Relaxed structures from a DFT study of an O vacancy in amorphous In-Ga oxide (In:Ga = 1:5)

They can include metastable forms and reference structures, such as a clean host or a free molecule. Learned potentials proposed many of the starting structures, and made any amorphous part.

A periodic cell (Ga60In12O107, charge +2), relaxed in HSE06:
179
Lattice="13.1346 0 0 0 13.1346 0 0 0 13.1346" pbc="T T T"
O 9.461 1.801 0.213
O 6.725 9.609 0.172
Ga 0.619 6.571 0.431
O 1.033 12.693 0.493
O 11.845 10.741 0.631
Ga 10.511 7.496 0.746
O 9.462 9.031 0.738
Ga 2.324 9.493 0.71
O 7.713 4.54 0.951
O 8.837 11.548 1.014
O 4.623 7.275 1.128
Ga 3.176 2.125 1.209
Ga 0.106 3.415 1.167
O 1.868 7.755 1.236
O 6.914 0.718 1.315
In 6.429 2.917 1.524
O 0.211 5.227 1.642
Ga 10.149 2.18 1.816
In 5.581 9.043 1.814
Ga 5.201 12.801 1.823
O 3.495 0.391 1.854
O 4.404 3.267 1.922
O 1.553 2.548 1.981
Ga 1.974 12.457 2.021
O 11.833 2.765 2.113
O 10.128 6.218 2.065
O 11.736 8.146 2.225
Ga 8.659 10.117 2.241
O 2.28 10.603 2.206
Ga 8.301 12.859 2.157
Ga 11.795 9.998 2.346
Ga 8.732 5.097 2.362
O 5.403 11.044 2.385
Ga 3.267 7.202 2.521
O 7.5 8.789 2.833
O 9.649 0.734 2.917
O 9.491 3.544 2.949
O 2.81 5.476 2.955
O 10.212 10.383 3.261
O 4.448 8.356 3.43
O 1.318 0.087 3.546
Ga 10.986 7.105 3.522
O 7.877 11.586 3.478
O 5.618 0.141 3.647
O 6.699 3.039 3.59
Ga 3.96 4.111 3.551
O 12.994 10.431 3.564
In 0.9 5.327 3.651
O 7.796 5.885 3.733
Ga 1.525 9.802 3.727
Ga 1.389 1.99 3.786
O 1.859 7.985 3.927
In 11.217 3.743 4.098
Ga 6.127 11.528 4.066
O 0.218 3.412 4.33
Ga 7.983 7.692 4.263
O 3.009 2.747 4.386
O 12.009 5.777 4.356
O 5.023 5.136 4.549
Ga 6.72 4.629 4.574
O 9.784 7.906 4.598
Ga 9.891 0.726 4.787
In 6.31 1.469 5.055
Ga 10.116 10.545 5.086
O 11.259 1.901 5.154
Ga 5.004 8.621 5.154
O 5.128 10.506 5.293
O 1.835 10.671 5.337
Ga 1.52 12.566 5.314
O 8.38 1.578 5.473
O 6.694 7.987 5.537
O 1.212 1.38 5.678
O 1.27 5.874 5.678
Ga 2.105 7.516 5.72
O 9.831 12.284 5.69
O 9.952 4.413 5.838
O 11.523 9.634 5.948
O 3.292 13.104 5.904
Ga 3.182 1.931 6.098
Ga 12.84 2.342 6.148
O 6.377 12.613 6.134
O 3.849 7.674 6.206
O 13.037 12.065 6.203
O 7.297 4.159 6.291
Ga 12.725 5.636 6.301
O 8.746 9.945 6.296
O 4.965 2.372 6.354
Ga 8.829 3.081 6.427
Ga 0.178 10.165 6.372
Ga 4.623 11.951 6.444
Ga 10.507 8.36 6.808
O 1.079 8.518 6.834
O 12.462 3.965 6.991
O 9.041 7.219 6.99
In 8.132 11.839 6.993
O 11.537 6.747 7.068
Ga 9.966 5.668 7.207
O 3.879 5.113 7.421
In 7.463 8.448 7.5
O 2.345 2.771 7.621
In 5.706 4.049 7.61
O 12.556 1.493 7.822
Ga 12.767 12.79 7.835
Ga 4.327 6.956 7.927
O 9.476 2.326 7.979
O 5.475 8.554 8.145
O 4.338 11.371 8.152
O 0.088 10.162 8.305
O 6.605 2.18 8.461
O 5.854 5.977 8.638
O 10.374 9.197 8.578
O 1.312 12.823 8.575
In 11.395 3.011 8.721
Ga 3.01 4.157 8.674
Ga 1.463 8.804 8.697
O 3.571 0.7 8.804
Ga 1.838 1.447 8.804
O 10.014 4.803 8.801
O 7.299 10.475 8.752
O 8.368 12.837 8.794
O 2.781 7.373 8.864
O 11.44 12.138 8.92
Ga 8.218 1.525 9.048
Ga 5.438 10.153 9.011
Ga 5.056 1.605 9.273
Ga 11.701 10.319 9.257
Ga 2.849 11.979 9.282
O 8.039 7.499 9.409
O 2.458 10.125 9.636
O 4.565 3.403 9.688
O 1.899 4.879 9.856
Ga 9.537 8.319 9.98
Ga 6.714 6.483 10.14
O 0.606 7.815 10.103
Ga 8.185 11.502 10.143
O 12.23 4.3 10.193
O 1.166 2.228 10.287
Ga 10.734 5.308 10.414
O 10.971 1.72 10.48
Ga 2.057 6.628 10.539
O 10.832 7.12 10.54
Ga 11.181 13.04 10.529
O 4.91 10.284 10.745
O 5.392 0.729 10.81
O 8.251 1.754 10.874
O 11.681 9.797 11.035
Ga 0.711 4.011 11.066
O 7.04 4.869 11.054
O 9.786 11.993 11.068
O 2.624 12.521 11.079
Ga 12.337 8.075 11.207
O 8.776 9.465 11.227
Ga 3.153 9.632 11.286
Ga 5.377 3.934 11.415
O 3.187 7.765 11.54
O 12.672 12.671 11.531
O 7.144 11.87 11.576
Ga 9.766 2.441 11.684
O 9.799 4.319 11.735
O 6.26 7.46 11.671
Ga 3.978 0.272 11.879
O 4.282 5.238 11.93
In 1.065 0.984 11.974
O 1.082 5.747 12.004
In 6.968 0.754 12.213
Ga 5.72 10.839 12.326
Ga 8.251 5.133 12.419
O 1.303 9.95 12.388
Ga 4.592 6.928 12.46
Ga 7.799 8.381 12.45
O 3.033 1.705 12.579
O 6.007 2.67 12.629
O 0.28 2.939 12.577
In 10.052 10.666 12.625
O 8.873 6.851 12.711
Ga 0.12 11.338 12.704
O 12.146 7.374 12.907
O 3.938 9.88 13.052
O 5.086 12.474 13.062

A periodic cell (Ga60In12O107, charge +2), relaxed in r2SCAN:
179
Lattice="13.1346 0 0 0 13.1346 0 0 0 13.1346" pbc="T T T"
O 9.441 1.809 0.213
O 6.753 9.604 0.19
Ga 0.604 6.583 0.451
O 1.045 12.679 0.488
O 11.867 10.712 0.576
Ga 10.505 7.482 0.749
O 9.456 9.021 0.737
Ga 2.351 9.495 0.718
O 7.707 4.532 0.969
O 8.84 11.554 1.009
O 4.632 7.231 1.147
Ga 3.192 2.127 1.211
Ga 0.113 3.423 1.179
O 1.871 7.76 1.243
O 6.934 0.716 1.337
In 6.446 2.892 1.554
O 0.208 5.235 1.663
Ga 10.145 2.197 1.815
In 5.573 9.043 1.816
Ga 5.215 12.798 1.84
O 3.505 0.391 1.855
O 4.414 3.283 1.924
O 1.563 2.548 1.984
Ga 1.983 12.443 2.022
O 11.834 2.779 2.127
O 10.136 6.213 2.082
O 11.769 8.131 2.222
Ga 8.663 10.121 2.248
O 2.348 10.598 2.217
Ga 8.332 12.863 2.172
Ga 11.833 9.988 2.293
Ga 8.727 5.105 2.383
O 5.45 11.047 2.405
Ga 3.26 7.189 2.522
O 9.679 0.745 2.928
O 7.502 8.802 2.874
O 9.473 3.541 2.967
O 2.829 5.462 2.971
O 10.26 10.391 3.204
O 4.419 8.362 3.43
O 1.332 0.08 3.548
Ga 11.017 7.103 3.53
O 13.04 10.517 3.466
O 7.925 11.592 3.501
O 6.678 3.05 3.626
Ga 3.988 4.101 3.575
O 5.626 0.145 3.662
In 0.918 5.33 3.68
O 7.785 5.904 3.744
Ga 1.527 9.799 3.716
Ga 1.411 1.978 3.787
O 1.818 7.968 3.926
In 11.224 3.755 4.107
Ga 6.171 11.535 4.1
Ga 7.993 7.712 4.304
O 3.035 2.727 4.391
O 0.244 3.399 4.352
O 12.035 5.781 4.368
Ga 6.724 4.646 4.6
O 5.011 5.123 4.631
O 9.805 7.86 4.63
Ga 9.91 0.765 4.809
Ga 10.254 10.657 5.014
In 6.332 1.456 5.083
O 11.286 1.927 5.192
Ga 4.984 8.618 5.152
O 5.128 10.486 5.29
O 1.838 10.646 5.341
Ga 1.534 12.549 5.315
O 8.396 1.619 5.471
O 6.649 7.912 5.554
O 1.238 1.367 5.692
O 1.282 5.866 5.723
Ga 2.083 7.524 5.723
O 9.889 12.329 5.714
O 9.966 4.433 5.83
O 11.581 9.629 5.874
O 3.314 13.08 5.904
Ga 3.182 1.907 6.109
O 8.918 9.896 6.133
O 6.432 12.547 6.108
Ga 12.89 2.394 6.152
O 3.834 7.654 6.202
O 13.038 12.062 6.185
O 7.32 4.194 6.322
Ga 12.713 5.707 6.334
O 4.965 2.348 6.386
Ga 8.853 3.105 6.445
Ga 0.181 10.149 6.386
Ga 4.652 11.932 6.446
Ga 10.299 8.479 6.664
O 1.081 8.511 6.863
O 12.476 4.011 7.012
O 11.493 6.835 7.029
O 8.97 7.165 6.979
In 8.174 11.672 7.004
Ga 10.01 5.689 7.205
O 3.897 5.12 7.507
O 2.334 2.789 7.613
In 5.709 4.02 7.612
In 7.182 7.831 7.627
O 12.647 1.521 7.845
Ga 12.763 12.794 7.815
Ga 4.231 6.96 7.942
O 9.509 2.313 7.979
O 5.345 8.555 8.205
O 4.378 11.401 8.172
O 0.077 10.177 8.318
O 6.625 2.15 8.444
O 5.989 6.069 8.54
O 10.308 9.242 8.53
O 1.302 12.802 8.58
In 11.42 3.029 8.729
Ga 3.001 4.125 8.722
Ga 1.436 8.819 8.727
O 3.538 0.717 8.8
Ga 1.769 1.452 8.77
O 10.017 4.807 8.796
O 7.328 10.439 8.766
O 8.386 12.801 8.765
O 2.721 7.359 8.889
O 11.415 12.157 8.884
Ga 8.242 1.485 9.025
Ga 5.485 10.178 9.022
Ga 5.064 1.571 9.248
Ga 11.657 10.324 9.22
Ga 2.86 11.993 9.283
O 8.072 7.351 9.526
O 2.47 10.132 9.631
O 4.591 3.388 9.681
O 1.882 4.877 9.876
Ga 9.518 8.344 9.936
O 0.595 7.824 10.134
Ga 8.193 11.487 10.136
O 12.229 4.333 10.212
Ga 6.678 6.399 10.233
O 1.165 2.242 10.285
Ga 10.72 5.336 10.413
O 11.007 1.728 10.484
O 10.82 7.151 10.524
Ga 11.195 13.041 10.512
Ga 2.039 6.625 10.573
O 5.415 0.709 10.794
O 4.924 10.291 10.757
O 8.267 1.74 10.856
O 11.668 9.823 11.014
Ga 0.699 4.012 11.088
O 7.033 4.789 11.082
O 9.787 12.017 11.064
O 2.641 12.512 11.095
Ga 12.311 8.097 11.208
O 8.766 9.464 11.217
Ga 3.167 9.643 11.288
Ga 5.353 3.875 11.441
O 12.699 12.663 11.496
O 3.182 7.772 11.554
O 7.169 11.852 11.59
Ga 9.777 2.435 11.674
O 9.809 4.316 11.738
O 6.254 7.443 11.71
O 4.292 5.264 11.815
Ga 4.003 0.275 11.882
In 1.086 0.981 11.97
O 1.095 5.739 12.041
In 6.999 0.736 12.222
Ga 5.74 10.833 12.341
Ga 8.262 5.104 12.439
O 1.347 9.949 12.376
Ga 4.575 6.925 12.476
Ga 7.822 8.371 12.464
O 3.06 1.726 12.569
O 0.273 2.931 12.589
In 10.051 10.665 12.608
O 5.981 2.628 12.655
O 8.879 6.827 12.725
Ga 0.143 11.33 12.667
O 12.134 7.371 12.903
O 3.984 9.854 13.078
O 5.109 12.476 13.074

A periodic cell (Ga60In12O107, charge +2), relaxed in HSE06:
179
Lattice="13.1346 0 0 0 13.1346 0 0 0 13.1346" pbc="T T T"
O 9.466 1.814 0.209
O 6.729 9.585 0.178
Ga 0.603 6.583 0.448
O 1.036 12.687 0.497
O 11.832 10.729 0.57
O 9.457 9.023 0.75
Ga 2.336 9.503 0.704
Ga 10.503 7.489 0.759
O 7.717 4.515 0.971
O 8.837 11.546 1.01
O 4.618 7.266 1.143
Ga 3.193 2.117 1.223
Ga 0.123 3.415 1.178
O 1.867 7.764 1.235
O 6.93 0.712 1.331
In 6.441 2.892 1.556
O 0.227 5.226 1.655
Ga 10.159 2.191 1.813
In 5.591 9.037 1.83
Ga 5.211 12.782 1.838
O 3.507 0.381 1.857
O 4.414 3.272 1.937
O 1.569 2.549 1.991
Ga 1.976 12.446 2.026
O 11.843 2.774 2.119
O 10.134 6.218 2.084
O 11.75 8.144 2.232
O 2.35 10.605 2.206
Ga 8.327 12.859 2.163
Ga 11.812 9.999 2.283
Ga 8.67 10.122 2.253
Ga 8.736 5.099 2.376
O 5.444 11.035 2.405
Ga 3.255 7.209 2.524
O 9.664 0.749 2.923
O 7.507 8.803 2.872
O 9.5 3.547 2.954
O 2.828 5.481 2.981
O 10.255 10.399 3.217
O 4.449 8.344 3.436
O 13.041 10.538 3.421
Ga 11.011 7.104 3.533
O 7.912 11.591 3.486
O 1.342 0.089 3.556
O 6.699 3.038 3.614
Ga 3.973 4.106 3.572
O 5.628 0.135 3.659
In 0.918 5.314 3.668
O 7.781 5.894 3.729
Ga 1.518 9.822 3.702
Ga 1.409 1.982 3.794
O 1.842 8.005 3.919
In 11.231 3.753 4.1
Ga 6.167 11.528 4.095
O 0.241 3.402 4.341
O 12.035 5.773 4.347
Ga 7.992 7.7 4.29
O 3.026 2.737 4.398
Ga 6.726 4.633 4.582
O 5.017 5.097 4.627
O 9.796 7.856 4.628
Ga 9.9 0.775 4.802
Ga 10.258 10.67 5.024
In 6.339 1.446 5.065
O 11.284 1.929 5.17
Ga 4.995 8.615 5.157
O 5.131 10.484 5.289
O 1.817 10.66 5.326
Ga 1.531 12.559 5.322
O 8.391 1.633 5.47
O 6.66 7.905 5.549
O 1.236 1.379 5.697
O 1.275 5.893 5.688
Ga 2.086 7.545 5.709
O 9.872 12.343 5.702
O 9.97 4.433 5.823
O 11.585 9.639 5.875
O 3.312 13.083 5.913
Ga 3.191 1.907 6.106
O 6.432 12.541 6.107
Ga 12.874 2.382 6.152
O 3.836 7.656 6.203
O 8.937 9.919 6.153
O 13.049 12.07 6.21
O 7.314 4.205 6.312
Ga 12.72 5.698 6.31
O 4.979 2.343 6.358
Ga 8.846 3.122 6.438
Ga 0.183 10.159 6.396
Ga 4.652 11.931 6.446
Ga 10.297 8.498 6.672
O 1.102 8.531 6.861
O 12.481 4.008 6.996
O 11.51 6.837 6.995
O 8.991 7.165 6.99
In 8.172 11.685 7.006
Ga 10.04 5.694 7.189
O 3.909 5.116 7.529
O 2.372 2.771 7.635
In 5.702 4.008 7.584
In 7.173 7.736 7.61
O 12.599 1.52 7.831
Ga 12.774 12.807 7.834
Ga 4.224 6.966 7.941
O 9.486 2.354 7.983
O 5.379 8.537 8.199
O 4.369 11.37 8.16
O 0.076 10.166 8.322
O 6.608 2.18 8.463
O 5.996 6.051 8.542
O 10.321 9.226 8.539
O 1.321 12.815 8.579
In 11.412 3.028 8.721
Ga 3.012 4.122 8.741
Ga 1.432 8.816 8.729
O 8.392 12.842 8.746
O 3.578 0.697 8.808
Ga 1.833 1.44 8.803
O 10.055 4.819 8.78
O 7.327 10.502 8.777
O 2.719 7.36 8.891
O 11.44 12.151 8.903
Ga 8.233 1.517 9.026
Ga 5.503 10.168 9.008
Ga 11.659 10.317 9.225
Ga 5.068 1.587 9.284
Ga 2.868 11.977 9.285
O 8.07 7.349 9.521
O 2.466 10.126 9.641
O 4.579 3.389 9.714
O 1.89 4.875 9.887
Ga 9.518 8.337 9.941
O 0.587 7.824 10.135
Ga 8.177 11.554 10.123
O 12.227 4.305 10.216
Ga 6.688 6.392 10.233
O 1.189 2.231 10.294
Ga 10.731 5.326 10.408
O 10.981 1.719 10.471
O 10.816 7.137 10.535
Ga 11.191 13.037 10.521
Ga 2.022 6.627 10.572
O 4.938 10.276 10.741
O 5.408 0.719 10.822
O 8.255 1.736 10.862
O 11.651 9.807 11.008
Ga 0.702 4.006 11.088
O 7.022 4.792 11.098
O 9.785 11.999 11.052
O 2.642 12.522 11.084
Ga 12.303 8.092 11.214
O 8.768 9.429 11.237
Ga 3.181 9.626 11.278
Ga 5.348 3.879 11.466
O 3.184 7.759 11.544
O 12.689 12.679 11.516
O 7.166 11.868 11.594
Ga 9.771 2.433 11.669
O 9.794 4.314 11.718
O 6.244 7.426 11.703
Ga 3.996 0.262 11.897
O 4.285 5.24 11.893
In 1.086 0.979 11.978
O 1.075 5.743 12.032
In 6.988 0.744 12.23
Ga 5.739 10.827 12.328
Ga 8.261 5.101 12.444
O 1.31 9.956 12.388
Ga 4.568 6.919 12.482
Ga 7.805 8.355 12.46
O 3.055 1.705 12.588
O 0.291 2.928 12.589
In 10.024 10.654 12.601
O 5.987 2.63 12.669
O 8.861 6.821 12.749
Ga 0.123 11.342 12.686
O 12.13 7.375 12.913
O 3.954 9.868 13.043
O 5.102 12.459 13.076

A periodic cell (Ga60In12O107, charge +2), relaxed in r2SCAN:
179
Lattice="13.1346 0 0 0 13.1346 0 0 0 13.1346" pbc="T T T"
O 3.709 9.599 0.018
O 9.363 1.813 0.138
Ga 0.539 6.347 0.151
O 6.696 9.568 0.171
O 1.114 12.544 0.449
Ga 10.407 7.373 0.621
Ga 2.046 9.233 0.719
O 11.747 10.829 0.751
O 9.676 9.014 0.935
O 7.719 4.543 0.971
Ga 0.096 3.326 1.111
O 8.71 11.465 1.066
Ga 3.123 2.006 1.193
O 4.864 7.087 1.184
O 1.582 7.504 1.184
O 6.878 0.675 1.335
O 0.076 5.152 1.468
In 6.366 2.929 1.563
In 5.372 9.106 1.743
O 3.466 0.285 1.847
Ga 10.082 2.151 1.769
Ga 5.194 12.774 1.845
O 4.301 3.219 1.88
O 1.507 2.45 1.956
O 11.809 2.648 2.036
Ga 1.967 12.287 2.025
O 10.143 6.245 2.086
O 2.19 10.397 2.215
Ga 8.228 12.801 2.217
Ga 8.635 10.038 2.312
Ga 8.735 5.1 2.392
Ga 11.772 9.926 2.396
O 12.107 8.043 2.518
O 5.347 11.03 2.464
Ga 4.171 6.581 2.839
O 7.389 8.774 2.827
O 9.584 0.72 2.887
O 9.522 3.547 2.932
O 2.653 5.529 2.995
In 0.762 6.513 2.973
O 10.19 10.283 3.332
Ga 3.636 3.999 3.446
O 4.461 8.27 3.493
O 1.308 13.115 3.521
O 6.645 3.044 3.611
Ga 10.96 7.116 3.586
O 12.939 10.571 3.579
O 7.866 11.552 3.568
O 5.621 0.146 3.661
O 7.723 5.881 3.713
Ga 1.276 1.897 3.759
Ga 1.398 9.786 3.813
In 11.337 3.721 3.984
O 4.959 5.242 3.957
Ga 6.112 11.538 4.134
Ga 7.922 7.69 4.24
O 2.952 2.591 4.324
O 12.193 5.822 4.304
O 1.529 7.972 4.252
O 0.18 3.26 4.434
Ga 6.607 4.646 4.537
O 9.711 7.868 4.605
Ga 9.845 0.731 4.768
In 6.258 1.481 5.109
O 11.161 1.917 5.144
Ga 10.112 10.521 5.146
Ga 5.02 8.659 5.207
Ga 1.488 12.508 5.314
O 5.111 10.507 5.351
O 1.832 10.627 5.401
O 8.329 1.583 5.461
O 6.679 7.927 5.579
O 1.182 1.244 5.679
O 9.839 12.289 5.683
O 9.899 4.501 5.75
O 3.294 13.046 5.905
Ga 3.127 1.843 6.048
Ga 2.068 7.48 5.968
O 11.535 9.621 6.017
Ga 12.807 2.302 6.087
Ga 12.743 5.559 6.164
O 3.847 7.719 6.231
O 6.346 12.617 6.158
O 4.862 2.45 6.279
Ga 8.764 3.161 6.312
O 7.13 4.169 6.251
O 8.69 9.982 6.317
O 13.018 12.028 6.26
O 1.416 5.767 6.365
Ga 0.183 10.174 6.493
Ga 4.613 11.945 6.515
Ga 10.631 8.332 6.947
O 12.426 3.948 6.96
O 11.6 6.708 7.01
O 1.043 8.553 7.005
In 8.145 11.904 6.981
O 9.122 7.263 7.08
Ga 10.006 5.665 7.19
O 3.943 5.198 7.257
O 2.242 2.836 7.433
In 7.533 8.49 7.51
Ga 2.271 4.68 7.73
O 12.502 1.505 7.781
In 5.575 3.958 7.752
O 9.448 2.448 7.885
Ga 4.412 6.975 7.924
Ga 12.816 12.841 7.869
O 5.531 8.591 8.157
O 4.343 11.366 8.237
O 6.615 1.971 8.263
O 0.149 10.259 8.454
O 5.882 5.969 8.626
O 10.401 9.25 8.642
O 1.382 12.908 8.573
In 11.364 3.046 8.664
O 3.655 0.752 8.769
Ga 1.985 1.566 8.757
O 10.017 4.877 8.829
O 2.82 7.393 8.809
Ga 1.486 8.864 8.824
O 7.339 10.555 8.807
O 8.514 12.894 8.771
O 11.455 12.195 8.931
Ga 8.256 1.583 8.963
Ga 5.505 10.175 9.053
Ga 5.173 1.543 9.347
Ga 11.704 10.397 9.325
Ga 2.847 11.991 9.325
O 1.805 4.882 9.488
O 8.057 7.572 9.486
O 4.89 3.33 9.756
O 2.562 10.089 9.802
Ga 6.774 6.438 10.109
Ga 9.609 8.324 10.063
Ga 8.286 11.601 10.108
O 1.208 2.195 10.243
O 12.232 4.278 10.161
O 0.66 7.834 10.185
Ga 10.829 5.407 10.403
Ga 2.076 6.523 10.373
O 10.993 1.755 10.457
Ga 11.211 13.083 10.547
O 10.952 7.207 10.599
O 8.271 1.888 10.781
O 5.087 10.189 10.842
O 5.51 0.598 10.857
Ga 0.758 3.915 10.897
O 7.116 4.859 11.057
O 11.63 9.904 11.109
O 9.842 12.005 11.098
O 2.661 12.535 11.087
Ga 3.419 9.398 11.307
O 8.78 9.432 11.332
Ga 5.481 3.859 11.419
Ga 12.554 8.35 11.423
O 3.277 7.541 11.483
Ga 9.803 2.521 11.632
O 6.193 7.377 11.64
O 7.336 11.956 11.623
O 12.684 12.665 11.552
O 9.889 4.391 11.774
O 1.187 5.567 11.808
Ga 4.06 0.203 11.911
In 1.129 0.919 11.942
In 7.155 0.848 12.247
O 4.334 4.994 12.174
Ga 5.979 10.93 12.293
Ga 8.287 5.099 12.441
Ga 7.657 8.317 12.356
O 0.317 2.871 12.511
Ga 4.609 6.712 12.515
O 0.843 9.651 12.493
O 3.098 1.647 12.554
O 6.109 2.632 12.673
O 8.822 6.869 12.728
In 9.992 10.659 12.7
Ga 0.005 11.299 12.757
O 12.089 7.314 12.916
O 5.055 12.304 13.105

A periodic cell (Ga60In12O107, charge +2), relaxed in HSE06:
179
Lattice="13.1346 0 0 0 13.1346 0 0 0 13.1346" pbc="T T T"
O 9.38 1.811 0.136
Ga 0.532 6.333 0.143
O 6.68 9.556 0.151
O 1.114 12.561 0.463
Ga 10.399 7.368 0.599
Ga 2.042 9.236 0.712
O 11.719 10.862 0.764
O 7.726 4.536 0.968
O 9.743 9.022 0.971
Ga 0.102 3.321 1.113
O 8.709 11.446 1.065
Ga 3.118 1.989 1.207
O 4.858 7.108 1.181
O 1.569 7.507 1.162
O 6.869 0.66 1.321
O 0.094 5.147 1.467
In 6.356 2.938 1.555
Ga 10.091 2.141 1.766
In 5.412 9.095 1.759
Ga 5.193 12.759 1.838
O 3.469 0.269 1.851
O 4.297 3.199 1.887
O 1.51 2.449 1.967
O 11.813 2.643 2.028
Ga 1.964 12.283 2.035
O 10.151 6.24 2.066
O 2.177 10.394 2.21
Ga 8.223 12.792 2.201
Ga 8.65 10.036 2.324
Ga 8.746 5.096 2.38
Ga 11.744 9.918 2.392
O 12.129 8.043 2.549
O 5.343 11.017 2.458
Ga 4.181 6.583 2.836
O 7.405 8.764 2.809
O 9.566 0.718 2.88
O 9.543 3.551 2.916
O 2.656 5.548 2.994
In 0.764 6.532 2.957
Ga 3.62 4.006 3.431
O 10.184 10.273 3.363
O 4.497 8.259 3.498
O 12.928 10.58 3.544
O 7.853 11.546 3.547
O 1.317 13.119 3.53
O 6.647 3.033 3.592
Ga 10.964 7.099 3.573
O 5.623 0.134 3.656
O 7.717 5.866 3.693
Ga 1.276 1.896 3.768
Ga 1.371 9.787 3.805
O 4.96 5.228 3.932
In 11.338 3.705 3.975
Ga 6.107 11.53 4.123
Ga 7.923 7.671 4.221
O 2.939 2.612 4.333
O 12.197 5.803 4.289
O 1.528 7.976 4.251
O 0.164 3.242 4.435
Ga 6.604 4.632 4.517
O 9.704 7.834 4.582
Ga 9.826 0.732 4.761
In 6.256 1.474 5.09
O 11.15 1.908 5.129
Ga 5.03 8.658 5.217
Ga 10.109 10.521 5.173
O 5.111 10.509 5.347
Ga 1.484 12.513 5.321
O 1.805 10.632 5.387
O 8.317 1.595 5.452
O 6.698 7.94 5.567
O 1.18 1.248 5.684
O 9.89 4.497 5.748
O 9.811 12.293 5.677
O 3.289 13.047 5.914
Ga 3.129 1.846 6.046
Ga 2.066 7.485 5.967
O 11.536 9.625 6.037
Ga 12.788 2.286 6.081
Ga 12.752 5.537 6.141
O 7.114 4.167 6.236
O 3.85 7.714 6.227
O 6.346 12.617 6.159
O 4.871 2.436 6.267
Ga 8.75 3.168 6.311
O 8.683 9.999 6.34
O 13.027 12.032 6.285
O 1.416 5.772 6.368
Ga 0.188 10.181 6.507
Ga 4.614 11.949 6.512
O 12.419 3.937 6.946
O 11.62 6.696 6.99
Ga 10.677 8.324 6.988
O 1.063 8.567 7.01
In 8.134 11.913 6.984
O 9.157 7.277 7.093
Ga 10.022 5.668 7.173
O 3.943 5.193 7.269
O 2.26 2.832 7.442
In 7.554 8.488 7.494
In 5.57 3.956 7.742
Ga 2.27 4.68 7.729
O 12.475 1.502 7.775
O 9.429 2.466 7.886
Ga 4.414 6.977 7.921
Ga 12.822 12.85 7.886
O 5.554 8.599 8.131
O 4.345 11.366 8.233
O 6.605 1.994 8.286
O 0.149 10.248 8.464
O 5.88 5.97 8.616
O 1.392 12.919 8.576
In 11.354 3.045 8.653
O 10.423 9.238 8.663
O 3.666 0.755 8.786
Ga 2.005 1.568 8.77
O 10.04 4.878 8.807
O 2.825 7.398 8.812
Ga 1.493 8.867 8.832
O 7.343 10.582 8.815
O 8.51 12.912 8.759
Ga 8.249 1.597 8.964
Ga 5.519 10.177 9.037
O 11.48 12.192 8.959
Ga 11.712 10.394 9.342
Ga 2.851 11.994 9.327
Ga 5.17 1.56 9.368
O 1.789 4.892 9.479
O 8.052 7.592 9.482
O 4.894 3.348 9.763
O 2.572 10.09 9.805
Ga 6.78 6.441 10.089
Ga 9.619 8.311 10.076
Ga 8.277 11.636 10.103
O 12.221 4.253 10.161
O 0.673 7.862 10.216
O 1.226 2.199 10.251
O 10.968 1.747 10.447
Ga 10.829 5.399 10.392
Ga 2.064 6.526 10.368
O 10.93 7.183 10.621
Ga 11.202 13.083 10.563
O 8.265 1.878 10.784
O 5.105 10.177 10.826
O 5.494 0.62 10.881
Ga 0.75 3.914 10.892
O 7.116 4.875 11.055
O 11.62 9.905 11.118
O 9.836 11.991 11.096
O 2.653 12.545 11.081
Ga 3.447 9.378 11.286
Ga 5.489 3.87 11.424
O 8.79 9.405 11.356
O 3.291 7.524 11.468
Ga 12.623 8.426 11.495
Ga 9.794 2.519 11.63
O 6.182 7.369 11.62
O 7.324 11.971 11.617
O 12.67 12.693 11.583
O 9.872 4.386 11.759
O 1.183 5.561 11.8
Ga 4.047 0.193 11.92
In 1.128 0.928 11.944
In 7.14 0.856 12.245
O 4.363 4.982 12.229
Ga 7.632 8.307 12.331
Ga 5.978 10.929 12.281
Ga 8.285 5.102 12.44
O 0.325 2.87 12.514
Ga 4.61 6.709 12.517
O 0.79 9.672 12.53
O 3.089 1.628 12.573
O 6.129 2.646 12.675
O 8.797 6.874 12.75
In 9.984 10.649 12.701
Ga 13.114 11.34 12.799
O 12.095 7.321 12.917
O 3.681 9.6 13.12
O 5.041 12.286 13.1
